Relaxed structures from a DFT study of these cases:
- Si on Al's site in Al3Sc (Pm-3m)
- Si on Sc's site in Al3Sc (Pm-3m)

They can include metastable forms and reference structures, such as a clean host or a free molecule. Learned potentials proposed many of the starting structures, and made any amorphous part.

A periodic cell (Al162Sc53Si), relaxed in r2SCAN:
216
Lattice="12.2612 0 12.2612 0 12.2612 12.2612 -12.2612 0 12.2612" pbc="T T T"
Al 0 2.014 2.028
Al -2.039 2.035 4.079
Al 2.039 2.035 4.079
Sc 0 4.086 4.085
Al -2.048 0 6.131
Al 2.048 0 6.131
Al -4.088 2.043 6.131
Al 0 2.047 6.131
Al 4.088 2.043 6.131
Al -2.044 4.087 6.131
Al 2.044 4.087 6.131
Al 0 6.133 6.132
Sc -4.087 0 8.174
Sc 0 0 8.169
Sc 4.087 0 8.174
Al -6.131 2.043 8.173
Al -2.044 2.044 8.175
Al 2.044 2.044 8.175
Al 6.131 2.043 8.173
Sc -4.087 4.088 8.174
Sc 0 4.087 8.173
Sc 4.087 4.088 8.174
Al -2.043 6.132 8.175
Al 2.043 6.132 8.175
Sc 0 8.177 8.176
Al -6.13 0 10.213
Al -2.044 0 10.218
Al 2.044 0 10.218
Al 6.13 0 10.213
Al -8.182 2.035 10.222
Al -4.086 2.044 10.217
Al 0 2.044 10.218
Al 4.086 2.044 10.217
Al 8.182 2.035 10.222
Al -6.131 4.087 10.217
Al -2.044 4.087 10.217
Al 2.044 4.087 10.217
Al 6.131 4.087 10.217
Al -4.086 6.132 10.218
Al 0 6.133 10.214
Al 4.086 6.132 10.218
Al -2.034 8.185 10.227
Al 2.034 8.185 10.227
Al 0 10.277 10.276
Sc -4.092 0 12.261
Sc 0 0 12.261
Sc 4.092 0 12.261
Al -10.233 2.014 12.261
Al -6.131 2.047 12.261
Al -2.044 2.044 12.261
Al 2.044 2.044 12.261
Al 6.131 2.047 12.261
Al 10.233 2.014 12.261
Sc -8.176 4.086 12.261
Sc -4.088 4.087 12.261
Sc 0 4.093 12.261
Sc 4.088 4.087 12.261
Sc 8.176 4.086 12.261
Al -6.13 6.133 12.261
Al -2.047 6.133 12.261
Al 2.047 6.133 12.261
Al 6.13 6.133 12.261
Sc -4.085 8.177 12.261
Sc 0 8.152 12.261
Sc 4.085 8.177 12.261
Al -1.986 10.277 12.261
Al 1.986 10.277 12.261
Al 0 10.277 14.247
Al -6.13 0 14.309
Al -2.044 0 14.305
Al 2.044 0 14.305
Al 6.13 0 14.309
Al -8.182 2.035 14.3
Al -4.086 2.044 14.305
Al 0 2.044 14.305
Al 4.086 2.044 14.305
Al 8.182 2.035 14.3
Al -6.131 4.087 14.305
Al -2.044 4.087 14.305
Al 2.044 4.087 14.305
Al 6.131 4.087 14.305
Al -8.174 6.13 14.305
Al -4.086 6.132 14.304
Al 0 6.133 14.308
Al 4.086 6.132 14.304
Al 8.174 6.13 14.305
Al -6.13 8.175 14.305
Al -2.034 8.185 14.296
Al 2.034 8.185 14.296
Al 6.13 8.175 14.305
Al -1.995 12.258 14.257
Al 1.995 12.258 14.257
Sc -4.087 0 16.349
Sc 4.087 0 16.349
Al -6.131 2.043 16.349
Al -2.044 2.044 16.347
Al 2.044 2.044 16.347
Al 6.131 2.043 16.349
Sc -8.18 4.08 16.343
Sc -4.087 4.088 16.349
Sc 0 4.087 16.349
Sc 4.087 4.088 16.349
Sc 8.18 4.08 16.343
Al -10.218 6.13 16.349
Al -6.13 6.131 16.346
Al -2.043 6.132 16.347
Al 2.043 6.132 16.347
Al 6.13 6.131 16.346
Al 10.218 6.13 16.349
Sc -8.174 8.173 16.348
Sc -4.08 8.18 16.341
Sc 0 8.177 16.346
Sc 4.08 8.18 16.341
Sc 8.174 8.173 16.348
Al -6.13 10.217 16.347
Al -2.035 10.225 16.342
Al 2.035 10.225 16.342
Al 6.13 10.217 16.347
Sc -4.086 12.26 16.347
Sc 4.086 12.26 16.347
Sc 0 0 16.354
Sc 0 12.259 16.381
Al -2.048 0 18.391
Al 2.048 0 18.391
Al -4.088 2.043 18.392
Al 0 2.047 18.392
Al 4.088 2.043 18.392
Al -6.131 4.084 18.392
Al -2.044 4.087 18.392
Al 2.044 4.087 18.392
Al 6.131 4.084 18.392
Al -8.177 6.131 18.392
Al -4.085 6.131 18.391
Al 0 6.133 18.391
Al 4.085 6.131 18.391
Al 8.177 6.131 18.392
Al -10.218 8.175 18.393
Al -6.131 8.176 18.392
Al -2.043 8.175 18.391
Al 2.043 8.175 18.391
Al 6.131 8.176 18.392
Al 10.218 8.175 18.393
Al -8.175 10.217 18.392
Al -4.086 10.217 18.391
Al 0 10.213 18.393
Al 4.086 10.217 18.391
Al 8.175 10.217 18.392
Al -6.131 12.259 18.392
Al 6.131 12.259 18.392
Al -2.039 2.035 20.443
Al 2.039 2.035 20.443
Sc -4.081 4.08 20.441
Sc 0 4.086 20.437
Sc 4.081 4.08 20.441
Al -6.131 6.131 20.438
Al -2.044 6.13 20.435
Al 2.044 6.13 20.435
Al 6.131 6.131 20.438
Sc -8.181 8.18 20.443
Sc -4.087 8.173 20.435
Sc 0 8.173 20.436
Sc 4.087 8.173 20.435
Sc 8.181 8.18 20.443
Al -6.131 10.217 20.437
Al -2.044 10.217 20.436
Al 2.044 10.217 20.436
Al 6.131 10.217 20.437
Sc -8.175 12.26 20.436
Sc 8.175 12.26 20.436
Al 0 2.014 22.494
Al -2.039 4.083 22.483
Al 2.039 4.083 22.483
Al -4.087 6.13 22.479
Al 0 6.131 22.477
Al 4.087 6.13 22.479
Al -6.132 8.175 22.479
Al -2.044 8.174 22.479
Al 2.044 8.174 22.479
Al 6.132 8.175 22.479
Al -8.18 10.225 22.487
Al -4.086 10.217 22.478
Al 0 10.218 22.479
Al 4.086 10.217 22.478
Al 8.18 10.225 22.487
Al -10.266 12.258 22.527
Al 10.266 12.258 22.527
Si 0 0.267 24.522
Sc 0 4.11 24.522
Al -2.046 6.131 24.522
Al 2.046 6.131 24.522
Sc -4.087 8.173 24.522
Sc 0 8.17 24.522
Sc 4.087 8.173 24.522
Al -6.13 10.213 24.522
Al -2.043 10.218 24.522
Al 2.043 10.218 24.522
Al 6.13 10.213 24.522
Sc -8.142 12.259 24.522
Sc 8.142 12.259 24.522
Al -2.039 4.083 26.562
Al 2.039 4.083 26.562
Al 0 6.131 26.568
Al -2.044 8.174 26.566
Al 2.044 8.174 26.566
Al -8.18 10.225 26.558
Al -4.086 10.217 26.567
Al 0 10.218 26.566
Al 4.086 10.217 26.567
Al 8.18 10.225 26.558
Sc 0 8.173 28.609
Al -2.044 10.217 28.609
Al 2.044 10.217 28.609
Al 0 10.213 30.652
Al -2.035 10.225 32.703
Al 2.035 10.225 32.703
Sc 0 12.259 32.664

A periodic cell (Al161Sc54Si), relaxed in r2SCAN:
216
Lattice="12.2612 0 12.2612 0 12.2612 12.2612 -12.2612 0 12.2612" pbc="T T T"
Sc 0 0.045 0.045
Si 0 2.044 2.044
Sc 0 0.045 4.042
Sc 0 4.042 4.042
Sc -4.087 0 4.087
Sc 4.087 0 4.087
Al -6.13 0 6.131
Al -2.039 0.001 6.124
Al 2.039 0.001 6.124
Al 6.13 0 6.131
Al -4.088 2.044 6.131
Al 0 2.044 6.125
Al 4.088 2.044 6.131
Al -2.039 4.086 6.124
Al 2.039 4.086 6.124
Al 0 6.12 6.12
Sc -8.175 0 8.175
Sc -4.086 0 8.173
Sc 0 0.001 8.172
Sc 4.086 0 8.173
Sc 8.175 0 8.175
Al -6.131 2.044 8.174
Al -2.043 2.044 8.169
Al 2.043 2.044 8.169
Al 6.131 2.044 8.174
Sc -4.086 4.087 8.173
Sc 0 4.086 8.172
Sc 4.086 4.087 8.173
Al -2.042 6.129 8.17
Al 2.042 6.129 8.17
Sc 0 8.174 8.174
Al -10.222 0.001 10.224
Al -6.131 0 10.217
Al -2.044 0 10.217
Al 2.044 0 10.217
Al 6.131 0 10.217
Al 10.222 0.001 10.224
Al -8.173 2.044 10.217
Al -4.087 2.044 10.217
Al 0 2.044 10.216
Al 4.087 2.044 10.217
Al 8.173 2.044 10.217
Al -6.131 4.088 10.217
Al -2.044 4.087 10.217
Al 2.044 4.087 10.217
Al 6.131 4.088 10.217
Al -4.087 6.131 10.217
Al 0 6.132 10.216
Al 4.087 6.131 10.217
Al -2.042 8.178 10.219
Al 2.042 8.178 10.219
Al 0 10.229 10.229
Sc -8.174 0 12.262
Sc -4.087 0 12.261
Sc 0 -0.001 12.261
Sc 4.087 0 12.261
Sc 8.174 0 12.262
Al -10.198 2.044 12.26
Al -6.13 2.044 12.26
Al -2.044 2.044 12.261
Al 2.044 2.044 12.261
Al 6.13 2.044 12.26
Al 10.198 2.044 12.26
Sc -8.174 4.087 12.262
Sc -4.087 4.087 12.261
Sc 0 4.088 12.261
Sc 4.087 4.087 12.261
Sc 8.174 4.087 12.262
Al -6.131 6.131 12.261
Al -2.044 6.132 12.261
Al 2.044 6.132 12.261
Al 6.131 6.131 12.261
Sc -4.086 8.175 12.261
Sc 0 8.177 12.262
Sc 4.086 8.175 12.261
Al -2.039 10.224 12.262
Al 2.039 10.224 12.262
Al -10.198 -0.001 14.305
Al -2.044 0 14.305
Al 2.044 0 14.305
Al 10.198 -0.001 14.305
Al -8.172 2.044 14.305
Al -4.086 2.044 14.305
Al 0 2.044 14.305
Al 4.086 2.044 14.305
Al 8.172 2.044 14.305
Al -10.198 4.088 14.305
Al -6.13 4.088 14.305
Al -2.044 4.088 14.305
Al 2.044 4.088 14.305
Al 6.13 4.088 14.305
Al 10.198 4.088 14.305
Al -8.173 6.131 14.305
Al -4.087 6.131 14.305
Al 0 6.133 14.305
Al 4.087 6.131 14.305
Al 8.173 6.131 14.305
Al -6.131 8.174 14.305
Al -2.043 8.179 14.305
Al 2.043 8.179 14.305
Al 6.131 8.174 14.305
Al -4.088 10.217 14.305
Al 0 10.224 14.305
Al 4.088 10.217 14.305
Sc -4.087 0 16.349
Sc 0 -0.001 16.349
Sc 4.087 0 16.349
Al -10.198 2.044 16.349
Al -6.13 2.044 16.35
Al -2.044 2.044 16.349
Al 2.044 2.044 16.349
Al 6.13 2.044 16.35
Al 10.198 2.044 16.349
Sc -8.174 4.087 16.348
Sc -4.087 4.087 16.349
Sc 0 4.088 16.349
Sc 4.087 4.087 16.349
Sc 8.174 4.087 16.348
Al -10.222 6.124 16.348
Al -6.131 6.131 16.349
Al -2.044 6.132 16.349
Al 2.044 6.132 16.349
Al 6.131 6.131 16.349
Al 10.222 6.124 16.348
Sc -8.175 8.173 16.348
Sc -4.086 8.175 16.348
Sc 0 8.177 16.347
Sc 4.086 8.175 16.348
Sc 8.175 8.173 16.348
Al -6.13 10.217 16.349
Al -2.039 10.224 16.348
Al 2.039 10.224 16.348
Al 6.13 10.217 16.349
Al -2.044 0 18.393
Al 2.044 0 18.393
Al -4.087 2.044 18.393
Al 0 2.044 18.394
Al 4.087 2.044 18.393
Al -6.131 4.088 18.393
Al -2.044 4.087 18.393
Al 2.044 4.087 18.393
Al 6.131 4.088 18.393
Al -8.176 6.13 18.391
Al -4.087 6.131 18.392
Al 0 6.132 18.393
Al 4.087 6.131 18.392
Al 8.176 6.13 18.391
Al -10.219 8.17 18.39
Al -6.131 8.174 18.392
Al -2.042 8.178 18.39
Al 2.042 8.178 18.39
Al 6.131 8.174 18.392
Al 10.219 8.17 18.39
Al -8.174 10.217 18.392
Al -4.085 10.218 18.391
Al 0 10.229 18.381
Al 4.085 10.218 18.391
Al 8.174 10.217 18.392
Sc 0 0.001 20.438
Al -2.043 2.044 20.441
Al 2.043 2.044 20.441
Sc -4.086 4.087 20.436
Sc 0 4.086 20.438
Sc 4.086 4.087 20.436
Al -6.131 6.131 20.435
Al -2.042 6.129 20.439
Al 2.042 6.129 20.439
Al 6.131 6.131 20.435
Sc -8.177 8.174 20.435
Sc -4.084 8.174 20.435
Sc 0 8.174 20.435
Sc 4.084 8.174 20.435
Sc 8.177 8.174 20.435
Al -10.219 10.219 20.439
Al -6.131 10.217 20.435
Al -2.042 10.219 20.432
Al 2.042 10.219 20.432
Al 6.131 10.217 20.435
Al 10.219 10.219 20.439
Al 0 2.044 22.485
Al -2.039 4.086 22.485
Al 2.039 4.086 22.485
Al -4.085 6.13 22.48
Al 0 6.12 22.49
Al 4.085 6.13 22.48
Al -6.131 8.174 22.479
Al -2.042 8.17 22.48
Al 2.042 8.17 22.48
Al 6.131 8.174 22.479
Al -8.176 10.218 22.48
Al -4.087 10.217 22.478
Al 0 10.216 22.477
Al 4.087 10.217 22.478
Al 8.176 10.218 22.48
Al -2.039 6.124 24.523
Al 2.039 6.124 24.523
Sc -4.086 8.173 24.522
Sc 0 8.172 24.523
Sc 4.086 8.173 24.522
Al -6.131 10.217 24.522
Al -2.044 10.217 24.522
Al 2.044 10.217 24.522
Al 6.131 10.217 24.522
Sc 0 4.042 24.567
Al 0 6.125 26.566
Al -2.043 8.169 26.566
Al 2.043 8.169 26.566
Al -4.087 10.217 26.566
Al 0 10.216 26.566
Al 4.087 10.217 26.566
Al -6.13 12.26 26.566
Al 6.13 12.26 26.566
Sc 0 8.172 28.609
Al -2.044 10.217 28.61
Al 2.044 10.217 28.61
Al 0 10.216 30.654
